Relaxed structures: amorphous Al0.9In0.1O0.91N0.39 on 4H-SiC

The learned potential PET-MAD made the insulator by melting and quenching. DFT then relaxed each cell, the stacks only partly.

A periodic stack with two interfaces, and hydrogen caps where the channel is cut (Al46C120H24In5N23O54Si120), relaxed in r2SCAN:
392
Lattice="9.2284 5.328 0 -9.2284 5.328 0 0 0 44.8988" pbc="T T T"
Si 1.579 2.731 0.013
Si -3.082 5.323 -0.004
Si 6.157 5.328 0.01
Si -6.214 5.373 0.002
Si 3.121 5.354 0.035
Si -4.617 7.966 0.058
Si 1.527 8.018 0.087
C -0.005 1.82 0.494
C -3.077 1.797 0.553
C -1.536 4.442 0.577
C 4.63 4.427 0.631
C 7.688 4.445 0.624
C -7.713 4.47 0.648
C -4.651 4.49 0.616
C 1.559 4.479 0.641
C -3.071 7.11 0.636
C -0.001 7.105 0.632
C 3.082 7.133 0.622
C 3.07 1.792 0.658
Si -3.069 1.784 2.473
Si -0.008 1.789 2.461
Si 3.077 1.775 2.534
Si -7.693 4.447 2.528
Si -1.536 4.433 2.475
Si 1.539 4.448 2.515
Si 4.618 4.434 2.523
Si -4.623 4.451 2.507
Si -3.072 7.104 2.52
Si -0.004 7.099 2.513
Si 3.078 7.107 2.517
Si -1.537 9.766 2.512
C -1.538 0.888 3.142
C 1.538 0.888 3.142
C -6.152 3.552 3.142
C -3.076 3.552 3.142
C 0 3.552 3.142
C 3.076 3.552 3.142
C 6.152 3.552 3.142
C -4.614 6.216 3.142
C -1.538 6.216 3.142
C 1.538 6.216 3.142
C 4.614 6.216 3.142
C 0 8.88 3.142
Si -1.538 0.888 5.036
Si 1.538 0.888 5.036
Si -6.152 3.552 5.036
Si -3.076 3.552 5.036
Si 0 3.552 5.036
Si 3.076 3.552 5.036
Si 6.152 3.552 5.036
Si -4.614 6.216 5.036
Si -1.538 6.216 5.036
Si 1.538 6.216 5.036
Si 4.614 6.216 5.036
Si 0 8.88 5.036
C -3.076 1.776 5.666
C 0 1.776 5.666
C 3.076 1.776 5.666
C -7.69 4.44 5.666
C -4.614 4.44 5.666
C -1.538 4.44 5.666
C 1.538 4.44 5.666
C 4.614 4.44 5.666
C 7.69 4.44 5.666
C -3.076 7.104 5.666
C 0 7.104 5.666
C 3.076 7.104 5.666
Si -3.076 1.776 7.554
Si 0 1.776 7.554
Si 3.076 1.776 7.554
Si -7.69 4.44 7.554
Si -4.614 4.44 7.554
Si -1.538 4.44 7.554
Si 1.538 4.44 7.554
Si 4.614 4.44 7.554
Si 7.69 4.44 7.554
Si -3.076 7.104 7.554
Si 0 7.104 7.554
Si 3.076 7.104 7.554
C 0 0 8.178
C -4.614 2.664 8.178
C -1.538 2.664 8.178
C 1.538 2.664 8.178
C 4.614 2.664 8.178
C -6.152 5.328 8.178
C -3.076 5.328 8.178
C 0 5.328 8.178
C 3.076 5.328 8.178
C 6.152 5.328 8.178
C -1.538 7.992 8.178
C 1.538 7.992 8.178
Si 0 0 10.071
Si -4.614 2.664 10.071
Si -1.538 2.664 10.071
Si 1.538 2.664 10.071
Si 4.614 2.664 10.071
Si -6.152 5.328 10.071
Si -3.076 5.328 10.071
Si 0 5.328 10.071
Si 3.076 5.328 10.071
Si 6.152 5.328 10.071
Si -1.538 7.992 10.071
Si 1.538 7.992 10.071
C -3.076 1.776 10.702
C 0 1.776 10.702
C 3.076 1.776 10.702
C -7.69 4.44 10.702
C -4.614 4.44 10.702
C -1.538 4.44 10.702
C 1.538 4.44 10.702
C 4.614 4.44 10.702
C 7.69 4.44 10.702
C -3.076 7.104 10.702
C 0 7.104 10.702
C 3.076 7.104 10.702
H -3.076 1.776 11.772
H 0 1.776 11.772
H 3.076 1.776 11.772
H -7.69 4.44 11.772
H -4.614 4.44 11.772
H -1.538 4.44 11.772
H 1.538 4.44 11.772
H 4.614 4.44 11.772
H 7.69 4.44 11.772
H -3.076 7.104 11.772
H 0 7.104 11.772
H 3.076 7.104 11.772
H -3.076 1.776 15.632
H 0 1.776 15.632
H 3.076 1.776 15.632
H -7.69 4.44 15.632
H -4.614 4.44 15.632
H -1.538 4.44 15.632
H 1.538 4.44 15.632
H 4.614 4.44 15.632
H 7.69 4.44 15.632
H -3.076 7.104 15.632
H 0 7.104 15.632
H 3.076 7.104 15.632
C -3.076 1.776 16.702
C 0 1.776 16.702
C 3.076 1.776 16.702
C -7.69 4.44 16.702
C -4.614 4.44 16.702
C -1.538 4.44 16.702
C 1.538 4.44 16.702
C 4.614 4.44 16.702
C 7.69 4.44 16.702
C -3.076 7.104 16.702
C 0 7.104 16.702
C 3.076 7.104 16.702
Si 0 0 17.333
Si -4.614 2.664 17.333
Si -1.538 2.664 17.333
Si 1.538 2.664 17.333
Si 4.614 2.664 17.333
Si -6.152 5.328 17.333
Si -3.076 5.328 17.333
Si 0 5.328 17.333
Si 3.076 5.328 17.333
Si 6.152 5.328 17.333
Si -1.538 7.992 17.333
Si 1.538 7.992 17.333
C 0 0 19.227
C -4.614 2.664 19.227
C -1.538 2.664 19.227
C 1.538 2.664 19.227
C 4.614 2.664 19.227
C -6.152 5.328 19.227
C -3.076 5.328 19.227
C 0 5.328 19.227
C 3.076 5.328 19.227
C 6.152 5.328 19.227
C -1.538 7.992 19.227
C 1.538 7.992 19.227
Si -3.076 1.776 19.85
Si 0 1.776 19.85
Si 3.076 1.776 19.85
Si -7.69 4.44 19.85
Si -4.614 4.44 19.85
Si -1.538 4.44 19.85
Si 1.538 4.44 19.85
Si 4.614 4.44 19.85
Si 7.69 4.44 19.85
Si -3.076 7.104 19.85
Si 0 7.104 19.85
Si 3.076 7.104 19.85
C -3.076 1.776 21.738
C 0 1.776 21.738
C 3.076 1.776 21.738
C -7.69 4.44 21.738
C -4.614 4.44 21.738
C -1.538 4.44 21.738
C 1.538 4.44 21.738
C 4.614 4.44 21.738
C 7.69 4.44 21.738
C -3.076 7.104 21.738
C 0 7.104 21.738
C 3.076 7.104 21.738
Si -1.538 0.888 22.369
Si 1.538 0.888 22.369
Si -6.152 3.552 22.369
Si -3.076 3.552 22.369
Si 0 3.552 22.369
Si 3.076 3.552 22.369
Si 6.152 3.552 22.369
Si -4.614 6.216 22.369
Si -1.538 6.216 22.369
Si 1.538 6.216 22.369
Si 4.614 6.216 22.369
Si 0 8.88 22.369
C -1.538 0.888 24.262
C 1.538 0.888 24.262
C -6.152 3.552 24.262
C -3.076 3.552 24.262
C 0 3.552 24.262
C 3.076 3.552 24.262
C 6.152 3.552 24.262
C -4.614 6.216 24.262
C -1.538 6.216 24.262
C 1.538 6.216 24.262
C 4.614 6.216 24.262
C 0 8.88 24.262
Si -3.068 1.776 24.902
Si -0.006 1.781 24.922
Si 3.072 1.777 24.874
Si -4.62 4.431 24.87
Si -1.534 4.432 24.905
Si 1.535 4.438 24.914
Si 4.607 4.437 24.894
Si 7.688 4.442 24.906
Si -3.063 7.095 24.891
Si 0.006 7.093 24.894
Si 3.07 7.093 24.898
Si 1.544 9.758 24.884
C -4.632 4.401 26.736
C -6.15 7.091 26.733
C -1.537 4.417 26.81
C 1.524 4.42 26.81
C 4.602 4.406 26.791
C 7.686 4.443 26.843
C -3.03 7.069 26.805
C 0.021 7.074 26.771
C 3.066 7.058 26.791
C 6.156 7.089 26.8
C 1.556 9.732 26.769
C -0.012 1.773 26.858
Si -4.589 7.935 27.33
Si -9.178 5.304 27.378
Si -6.138 5.319 27.362
Si -3.101 5.259 27.353
Si 6.098 5.316 27.419
Si 4.586 7.949 27.373
Si -1.472 7.981 27.413
Si 1.552 7.954 27.425
Si 1.563 2.649 27.452
Si -1.573 2.679 27.529
Si -0.008 5.307 27.481
Si 3.055 5.285 27.472
O -3.265 5.093 28.994
O -8.985 5.244 29.042
O -6.096 5.446 28.986
O -4.577 7.798 28.974
O 4.593 7.859 29
O 5.933 5.374 29.086
O 1.508 7.895 29.086
O -1.2 8.012 29.051
N 1.635 2.627 29.194
N 3.044 5.198 29.215
N -0.012 5.295 29.239
N -1.659 2.8 29.351
Al 3.339 3.311 29.945
Al -3.537 3.379 30.062
Al 0.154 3.414 30.138
Al -7.386 6.244 30.073
Al -4.305 6.167 30.081
In 7.632 6.164 30.137
Al -1.101 6.558 30.101
Al 1.591 6.064 30.166
Al 0.413 8.965 30.203
Al 4.503 5.777 30.272
O -2.675 6.723 30.846
O -4.426 4.52 31.128
N -5.792 6.883 31.103
O 0.314 7.207 31.167
O 0.157 1.747 31.269
N 4.455 4.16 31.32
N -7.619 4.73 31.315
O 5.372 7.1 31.335
N -1.1 9.789 31.27
O 0.928 4.413 31.459
O 2.783 6.626 31.529
In -2.784 8.686 31.649
Al -5.913 5.112 31.928
Al 0.159 0.168 32.158
Al 3.94 2.725 32.449
Al 4.123 7.15 32.671
Al 1.443 7.266 32.724
Al 1.237 4.104 33.158
O -3.79 7.618 33.275
O 2.889 8.397 33.291
O 2.617 3.029 33.51
O -5.578 5.608 33.611
O 1.732 5.758 33.808
O 0.106 7.853 33.798
O 8.935 5.458 33.867
O -2.138 5.634 34.372
Al -3.946 6.215 34.411
O 4.464 6.597 34.366
N 0.255 3.144 34.487
Al -6.134 4.252 34.677
Al -0.766 1.561 34.869
Al -0.844 6.775 34.924
Al -0.049 9.277 34.934
Al 2.038 2.691 35.174
Al -1.239 4.19 35.181
Al 2.991 5.823 35.189
N -2.21 2.601 35.394
N -4.576 4.309 35.601
O 1.562 9.576 35.605
Al -4.039 2.549 35.867
O -4.358 7.287 35.891
N 2.716 4.168 36.044
N -1.156 8.208 36.026
O 2.26 1.321 36.262
N -0.312 5.503 36.286
N 8.572 5.697 36.468
O 3.054 7.004 36.501
Al 4.26 3.457 36.852
Al -8.072 5.489 36.944
Al 7.378 4.302 36.968
Al 1.071 4.412 37.129
O 5.665 4.461 37.067
In -4.75 5.719 37.155
In -1.509 2.126 37.479
Al -0.876 6.943 37.464
O -3.534 2.423 37.717
O 0.3 2.931 37.671
Al 2.314 6.782 38.111
O -2.348 6.518 38.404
O 0.607 7.516 38.385
O 3.946 2.947 38.58
N 1.842 5.068 38.642
O -1.413 9.228 38.639
O -7.773 4.926 38.658
N -4.69 4.999 39.036
Al -4.309 3.175 39.102
O 3.387 7.645 39.211
In -3.294 8.422 39.433
Al 0.199 9.018 39.371
Al 2.534 3.407 39.843
Al -6.333 5.245 39.86
Al -2.843 5.438 39.889
Al 0.657 5.323 40.032
O -3.202 3.583 40.471
O -1.128 5.26 40.533
O -6.516 6.819 40.671
N 0.956 3.723 40.916
O -3.393 6.823 40.869
Al 3.045 7.476 40.978
O -6.503 3.971 41.12
O 6.278 4.339 41.056
O 3.542 4.032 41.226
N 1.581 6.451 41.197
N 0.007 8.992 41.174
O 4.718 6.761 41.313
Al -0.596 4.011 41.938
Al 4.841 5.074 41.959
Al -3.371 2.73 42.082
Al 1.919 4.757 42.224
Al -1.499 9.577 42.194
Al 0.214 7.179 42.286
Al 1.383 9.685 42.328
Al 3.011 1.902 42.371
Al -3.068 6.991 42.56
N -1.703 2.836 42.908
N 0.185 5.344 43.126
N -1.549 7.899 43.123
O -6.568 5.582 43.235
O -4.629 7.719 43.244
O -0.09 10.48 43.227
O -4.635 2.918 43.285
O 1.891 2.92 43.291
O 6.194 5.174 43.258
O 3.31 5.325 43.294
O -3.117 5.417 43.269
O 1.422 8.161 43.339
Si -1.574 2.713 44.651
Si 0.017 5.331 44.833
Si -0.029 0.016 44.887
Si -4.627 2.727 44.881
Si -1.529 7.982 44.879

A periodic stack with two interfaces, and hydrogen caps where the channel is cut (Al46C120H24In5N23O54Si120), relaxed in r2SCAN:
392
Lattice="9.2284 5.328 0 -9.2284 5.328 0 0 0 44.7858" pbc="T T T"
Si 6.12 5.334 -0.001
Si 1.548 7.887 0.046
Si -1.578 2.648 0.083
Si 9.191 5.344 0.054
Si 4.593 7.993 0.093
C 0.009 1.792 0.625
C -4.592 4.437 0.633
C -1.536 4.428 0.625
C 1.536 4.408 0.564
C 4.599 4.435 0.617
C 7.658 4.446 0.641
C -6.106 7.063 0.605
C -3.068 7.106 0.62
C -0.025 7.074 0.597
C 1.526 9.727 0.591
C 3.094 7.056 0.671
C 6.128 7.093 0.673
Si 0.006 1.785 2.515
Si -4.607 4.445 2.519
Si -1.534 4.441 2.512
Si 1.535 4.433 2.483
Si 4.609 4.441 2.508
Si 7.68 4.437 2.518
Si -6.141 7.095 2.501
Si -3.076 7.105 2.504
Si -0.008 7.096 2.501
Si 3.082 7.088 2.539
Si 6.146 7.1 2.544
Si 1.536 9.758 2.501
C -1.538 0.888 3.142
C 1.538 0.888 3.142
C -6.152 3.552 3.142
C -3.076 3.552 3.142
C 0 3.552 3.142
C 3.076 3.552 3.142
C 6.152 3.552 3.142
C -4.614 6.216 3.142
C -1.538 6.216 3.142
C 1.538 6.216 3.142
C 4.614 6.216 3.142
C 0 8.88 3.142
Si -1.538 0.888 5.036
Si 1.538 0.888 5.036
Si -6.152 3.552 5.036
Si -3.076 3.552 5.036
Si 0 3.552 5.036
Si 3.076 3.552 5.036
Si 6.152 3.552 5.036
Si -4.614 6.216 5.036
Si -1.538 6.216 5.036
Si 1.538 6.216 5.036
Si 4.614 6.216 5.036
Si 0 8.88 5.036
C -3.076 1.776 5.666
C 0 1.776 5.666
C 3.076 1.776 5.666
C -7.69 4.44 5.666
C -4.614 4.44 5.666
C -1.538 4.44 5.666
C 1.538 4.44 5.666
C 4.614 4.44 5.666
C 7.69 4.44 5.666
C -3.076 7.104 5.666
C 0 7.104 5.666
C 3.076 7.104 5.666
Si -3.076 1.776 7.554
Si 0 1.776 7.554
Si 3.076 1.776 7.554
Si -7.69 4.44 7.554
Si -4.614 4.44 7.554
Si -1.538 4.44 7.554
Si 1.538 4.44 7.554
Si 4.614 4.44 7.554
Si 7.69 4.44 7.554
Si -3.076 7.104 7.554
Si 0 7.104 7.554
Si 3.076 7.104 7.554
C 0 0 8.178
C -4.614 2.664 8.178
C -1.538 2.664 8.178
C 1.538 2.664 8.178
C 4.614 2.664 8.178
C -6.152 5.328 8.178
C -3.076 5.328 8.178
C 0 5.328 8.178
C 3.076 5.328 8.178
C 6.152 5.328 8.178
C -1.538 7.992 8.178
C 1.538 7.992 8.178
Si 0 0 10.071
Si -4.614 2.664 10.071
Si -1.538 2.664 10.071
Si 1.538 2.664 10.071
Si 4.614 2.664 10.071
Si -6.152 5.328 10.071
Si -3.076 5.328 10.071
Si 0 5.328 10.071
Si 3.076 5.328 10.071
Si 6.152 5.328 10.071
Si -1.538 7.992 10.071
Si 1.538 7.992 10.071
C -3.076 1.776 10.702
C 0 1.776 10.702
C 3.076 1.776 10.702
C -7.69 4.44 10.702
C -4.614 4.44 10.702
C -1.538 4.44 10.702
C 1.538 4.44 10.702
C 4.614 4.44 10.702
C 7.69 4.44 10.702
C -3.076 7.104 10.702
C 0 7.104 10.702
C 3.076 7.104 10.702
H -3.076 1.776 11.772
H 0 1.776 11.772
H 3.076 1.776 11.772
H -7.69 4.44 11.772
H -4.614 4.44 11.772
H -1.538 4.44 11.772
H 1.538 4.44 11.772
H 4.614 4.44 11.772
H 7.69 4.44 11.772
H -3.076 7.104 11.772
H 0 7.104 11.772
H 3.076 7.104 11.772
H -3.076 1.776 15.632
H 0 1.776 15.632
H 3.076 1.776 15.632
H -7.69 4.44 15.632
H -4.614 4.44 15.632
H -1.538 4.44 15.632
H 1.538 4.44 15.632
H 4.614 4.44 15.632
H 7.69 4.44 15.632
H -3.076 7.104 15.632
H 0 7.104 15.632
H 3.076 7.104 15.632
C -3.076 1.776 16.702
C 0 1.776 16.702
C 3.076 1.776 16.702
C -7.69 4.44 16.702
C -4.614 4.44 16.702
C -1.538 4.44 16.702
C 1.538 4.44 16.702
C 4.614 4.44 16.702
C 7.69 4.44 16.702
C -3.076 7.104 16.702
C 0 7.104 16.702
C 3.076 7.104 16.702
Si 0 0 17.333
Si -4.614 2.664 17.333
Si -1.538 2.664 17.333
Si 1.538 2.664 17.333
Si 4.614 2.664 17.333
Si -6.152 5.328 17.333
Si -3.076 5.328 17.333
Si 0 5.328 17.333
Si 3.076 5.328 17.333
Si 6.152 5.328 17.333
Si -1.538 7.992 17.333
Si 1.538 7.992 17.333
C 0 0 19.227
C -4.614 2.664 19.227
C -1.538 2.664 19.227
C 1.538 2.664 19.227
C 4.614 2.664 19.227
C -6.152 5.328 19.227
C -3.076 5.328 19.227
C 0 5.328 19.227
C 3.076 5.328 19.227
C 6.152 5.328 19.227
C -1.538 7.992 19.227
C 1.538 7.992 19.227
Si -3.076 1.776 19.85
Si 0 1.776 19.85
Si 3.076 1.776 19.85
Si -7.69 4.44 19.85
Si -4.614 4.44 19.85
Si -1.538 4.44 19.85
Si 1.538 4.44 19.85
Si 4.614 4.44 19.85
Si 7.69 4.44 19.85
Si -3.076 7.104 19.85
Si 0 7.104 19.85
Si 3.076 7.104 19.85
C -3.076 1.776 21.738
C 0 1.776 21.738
C 3.076 1.776 21.738
C -7.69 4.44 21.738
C -4.614 4.44 21.738
C -1.538 4.44 21.738
C 1.538 4.44 21.738
C 4.614 4.44 21.738
C 7.69 4.44 21.738
C -3.076 7.104 21.738
C 0 7.104 21.738
C 3.076 7.104 21.738
Si -1.538 0.888 22.369
Si 1.538 0.888 22.369
Si -6.152 3.552 22.369
Si -3.076 3.552 22.369
Si 0 3.552 22.369
Si 3.076 3.552 22.369
Si 6.152 3.552 22.369
Si -4.614 6.216 22.369
Si -1.538 6.216 22.369
Si 1.538 6.216 22.369
Si 4.614 6.216 22.369
Si 0 8.88 22.369
C -1.538 0.888 24.262
C 1.538 0.888 24.262
C -6.152 3.552 24.262
C -3.076 3.552 24.262
C 0 3.552 24.262
C 3.076 3.552 24.262
C 6.152 3.552 24.262
C -4.614 6.216 24.262
C -1.538 6.216 24.262
C 1.538 6.216 24.262
C 4.614 6.216 24.262
C 0 8.88 24.262
Si 0.007 1.779 24.91
Si 3.072 1.784 24.894
Si -7.692 4.449 24.858
Si -4.616 4.436 24.895
Si -1.534 4.436 24.9
Si 1.528 4.435 24.909
Si 4.61 4.441 24.897
Si 7.696 4.448 24.889
Si -3.079 7.103 24.889
Si -0.004 7.106 24.86
Si 3.086 7.107 24.89
Si 6.154 7.097 24.912
C -7.691 4.468 26.717
C -0.006 7.137 26.731
C 0.023 1.783 26.801
C 3.072 1.797 26.787
C -4.626 4.442 26.789
C -1.536 4.441 26.781
C 4.596 4.447 26.789
C 1.509 4.453 26.803
C 7.706 4.46 26.781
C -3.083 7.109 26.794
C 3.095 7.127 26.791
C 6.16 7.085 26.813
Si -1.543 8.016 27.331
Si 1.545 8.036 27.275
Si 0.027 0.016 27.424
Si -4.577 2.667 27.447
Si 4.596 2.671 27.394
Si -6.175 5.346 27.353
Si -3.078 5.308 27.4
Si 3.046 5.347 27.399
Si 6.15 5.299 27.437
Si -0.032 5.389 27.417
Si -1.52 2.644 27.45
Si 1.547 2.682 27.507
O 1.395 8.171 28.914
O -3.069 5.142 29.03
O -6.3 5.398 29
O 2.869 5.38 29.02
O -1.555 8.041 29.034
O -4.457 2.699 29.109
O 6.163 5.057 29.058
O -9.029 5.372 29.084
O -4.603 7.979 29.078
N -1.432 2.603 29.154
N -0.1 5.591 29.16
N 1.617 2.7 29.277
Al -0.003 7.398 29.766
Al -3.098 8.786 29.841
Al -1.513 4.353 29.989
Al 1.394 4.557 29.966
Al 0.062 1.664 30.093
Al -6.083 7.104 30.117
Al 1.654 9.699 30.152
Al -4.465 4.395 30.264
Al -2.717 2.059 30.513
In 3.384 6.869 30.674
O -6.063 3.617 30.878
O -4.957 5.965 30.96
O -0.019 4.019 31.069
O 0.56 8.401 31.137
N -2.923 3.843 31.189
O -7.798 5.981 31.173
O -1.218 1.508 31.427
O 5.309 6.373 31.388
N 2.067 5.441 31.482
O -3.026 8.383 31.463
O 3.303 2.704 31.79
Al 3.022 4.257 32.531
Al 0.307 5.045 32.547
Al -5.02 6.61 32.568
Al 1.048 8.034 32.878
Al -1.306 2.319 33.03
Al -2.79 4.31 32.975
Al -7.927 5.966 32.957
Al 5.641 5.992 33.139
In -2.082 7.792 33.133
N -0.209 6.738 33.235
N -3.53 6.011 33.429
N -1.002 4.078 33.518
O 0.653 9.696 33.538
O 7.028 4.882 33.583
N -3.078 2.398 33.788
O 1.615 4.415 33.784
N 4.245 4.923 33.762
O -6.374 6.255 33.77
N 2.484 7.543 33.895
N 0.068 1.561 33.979
Al 8.536 5.237 34.374
Al 2.769 5.868 34.512
Al 0.341 3.369 34.729
Al -0.349 6.395 35.11
Al -3.494 6.43 35.214
N -1.956 7.344 35.447
Al 4.545 4.185 35.48
Al -3.317 2.971 35.561
Al -6.453 6.751 35.556
O -4.83 7.675 35.557
In 2.486 8.777 35.582
O 1.625 2.723 35.902
O -0.088 4.79 35.973
O -3.583 4.838 36.058
O 8.338 4.817 36.097
O 0.575 7.644 36.107
N 3.039 5.175 36.225
O 4.344 7.755 36.206
O 5.69 5.235 36.495
Al -0.957 8.401 36.531
N -1.944 2.526 36.715
N -6.508 5.282 36.656
Al 7.281 6.045 36.943
Al 1.933 4.012 37.117
Al 4.262 6.241 37.099
Al -1.005 3.966 37.357
Al -3.863 5.065 37.799
O 0.509 3.765 38.246
O -2.071 5.11 38.305
O -1.356 8.122 38.286
O 2.951 3.419 38.429
Al -6.716 5.103 38.475
O -3.937 6.776 38.473
O 7.869 5.693 38.566
O -4.936 4.12 38.822
O 4.389 6.51 38.756
O 1.114 9.252 38.858
Al -2.222 6.744 39.033
Al -0.721 9.493 39.225
Al 3.987 2.346 39.321
Al 1.389 2.9 39.55
N -6.693 6.553 39.678
Al 4.636 7.874 39.705
Al -1.626 1.042 40.214
Al 1.594 8.184 40.237
N -0.085 2.02 40.535
O 0.902 6.667 40.586
O -3.118 2.013 40.736
O 4.583 3.223 40.775
N 7.545 4.494 40.816
O -2.276 6.922 40.782
O 3.311 8.058 40.832
O 1.912 4.115 40.961
N 1.204 9.377 41.537
In -7.633 6.106 41.603
Al -3.014 8.558 41.634
Al 1.525 5.751 41.931
In -0.063 3.307 42.142
Al 3.248 3.507 42.136
Al -0.492 9.408 42.185
Al -1.596 6.318 42.337
Al 2.837 8.773 42.406
Al 5.963 7.167 42.504
N -0.065 5.324 42.921
N 1.788 2.498 43.011
O 2.975 5.166 43.031
N -1.57 8.079 43.01
O 4.705 2.875 43.126
O -6.09 5.049 43.147
O -2.895 5.445 43.14
O 6.006 5.525 43.145
O -0.213 0.13 43.24
O -1.815 2.614 43.216
O 1.791 7.554 43.234
O 4.542 7.998 43.192
Si 1.604 2.589 44.721
Si -0.012 5.294 44.717
Si 3.069 5.295 44.739
Si -6.131 5.282 44.775
Si -3.056 5.336 44.752
Si -4.577 7.996 44.768
Si -1.556 8.02 44.754
